Relaxed point defects in Fe5Ga2B2 (Cmce)

Each is one defect in a periodic cell, named by the atoms that it adds and removes. Nearby atoms may have rearranged, and its site needn't be the most stable one. Unless it was free, the lattice is the bulk crystal's, which may come from another functional.

One Ga vacancy (B32Fe80Ga31, net moment 1 μB), relaxed in r2SCAN:
143
Lattice="0 11.0753 0 0 -5.5376 -10.9456 -12.8714 0 0" pbc="T T T"
Fe -6.452 -2.772 -10.94
Ga -3.511 -2.75 -10.938
Ga -9.354 2.793 -10.932
B -0.023 -3.419 -10.335
B -6.458 -0.647 -10.318
B -12.842 2.132 -10.311
B -6.412 4.896 -10.323
Fe -7.852 -4.612 -10.01
Fe -5.057 -4.555 -9.959
Fe -11.483 -1.839 -9.982
Fe -1.359 -1.793 -9.976
Fe -7.819 0.966 -9.971
Fe -5.077 0.953 -9.984
Fe -1.383 3.7 -9.957
Fe -11.465 3.829 -9.998
Fe -11.511 -4.596 -9.231
Fe -1.397 -4.553 -9.161
Fe -7.831 -1.798 -9.18
Fe -5.085 -1.812 -9.173
Fe -11.47 0.963 -9.179
Fe -1.348 0.957 -9.179
Fe -5.056 3.726 -9.189
Fe -7.817 3.752 -9.195
B -6.468 -3.422 -8.842
B -12.832 -0.65 -8.838
B -6.442 2.128 -8.838
B -0.042 4.905 -8.836
Ga -9.373 5.502 -8.259
Fe -12.853 -2.776 -8.213
Ga -9.951 -2.824 -8.231
Ga -2.936 -2.747 -8.206
Ga -9.357 0.005 -8.186
Fe -6.45 0.002 -8.209
Ga -3.51 -0.002 -8.228
Ga -2.931 2.749 -8.209
Fe -12.82 2.778 -8.22
Ga -9.941 2.78 -8.206
Fe -6.433 5.543 -8.216
Ga -3.514 5.537 -8.196
B -6.466 -2.127 -7.583
B -12.843 0.646 -7.584
B -6.43 3.419 -7.588
B -0.017 6.187 -7.58
Fe -1.36 -0.949 -7.263
Fe -11.507 4.601 -7.252
Fe -11.48 -0.977 -7.223
Fe -7.805 1.82 -7.236
Fe -5.061 1.802 -7.242
Fe -1.382 4.555 -7.224
Fe -7.825 7.326 -7.229
Fe -5.076 7.36 -7.249
Fe -5.065 -0.963 -6.456
Fe -1.385 7.348 -6.452
Fe -7.809 -0.954 -6.429
Fe -11.476 1.799 -6.439
Fe -1.348 1.824 -6.448
Fe -7.801 4.577 -6.447
Fe -5.058 4.584 -6.439
Fe -11.508 7.351 -6.43
B -0.021 -2.123 -6.102
B -6.437 0.649 -6.101
B -12.84 3.416 -6.101
B -6.429 6.183 -6.101
Ga -9.365 -2.769 -5.473
Fe -6.441 -2.769 -5.473
Ga -3.519 -2.769 -5.473
Ga -2.918 0.004 -5.498
Fe -0.006 -0.001 -5.476
Ga -9.35 2.769 -5.473
Fe -6.421 2.769 -5.473
Ga -3.502 2.769 -5.473
Ga -9.936 5.549 -5.511
Fe -0.006 5.539 -5.47
Ga -9.936 -0.011 -5.434
Ga -2.918 5.534 -5.448
B -6.429 -0.645 -4.845
B -12.84 2.121 -4.845
B -6.437 4.889 -4.844
B -0.021 7.66 -4.844
Fe -11.508 -1.813 -4.515
Fe -1.385 -1.81 -4.494
Fe -7.801 0.961 -4.499
Fe -5.058 0.954 -4.507
Fe -11.476 3.739 -4.507
Fe -1.348 3.713 -4.498
Fe -7.809 6.491 -4.516
Fe -5.065 6.501 -4.489
Fe -7.825 -1.788 -3.717
Fe -5.076 -1.822 -3.697
Fe -11.507 0.937 -3.693
Fe -1.382 0.983 -3.722
Fe -7.805 3.718 -3.709
Fe -5.061 3.736 -3.704
Fe -11.48 6.515 -3.722
Fe -1.36 6.487 -3.683
B -0.017 -0.65 -3.366
B -6.43 2.119 -3.358
B -12.843 4.892 -3.361
B -6.466 7.664 -3.363
Ga -9.357 5.533 -2.76
Ga -9.373 0.036 -2.686
Fe -6.433 -0.005 -2.73
Ga -3.514 0 -2.75
Fe -12.82 2.76 -2.726
Ga -9.941 2.757 -2.739
Ga -2.931 2.789 -2.737
Fe -6.45 5.536 -2.737
Ga -3.51 5.54 -2.718
Fe -12.853 8.314 -2.732
Ga -2.936 8.284 -2.739
Ga -9.951 8.362 -2.714
B -0.042 0.633 -2.11
B -6.442 3.409 -2.108
B -12.832 6.188 -2.108
B -6.468 8.959 -2.103
Fe -7.817 1.785 -1.751
Fe -5.056 1.812 -1.757
Fe -11.47 4.574 -1.767
Fe -1.348 4.58 -1.766
Fe -7.831 7.335 -1.765
Fe -5.085 7.35 -1.773
Fe -1.397 10.09 -1.785
Fe -11.511 10.133 -1.715
Fe -1.383 1.838 -0.989
Fe -7.819 4.572 -0.974
Fe -5.077 4.584 -0.962
Fe -1.359 7.331 -0.97
Fe -11.483 7.376 -0.964
Fe -5.057 10.092 -0.986
Fe -11.465 1.709 -0.947
Fe -7.852 10.15 -0.936
B -6.412 0.642 -0.623
B -12.842 3.405 -0.635
B -6.458 6.184 -0.628
B -0.023 8.957 -0.61
Ga -2.929 0 0
Fe -0.106 0 0
Ga -9.354 2.745 -0.013
Fe -12.824 5.538 0
Ga -9.935 5.538 0
Ga -2.919 5.538 0
Fe -6.452 8.31 -0.006
Ga -3.511 8.288 -0.008
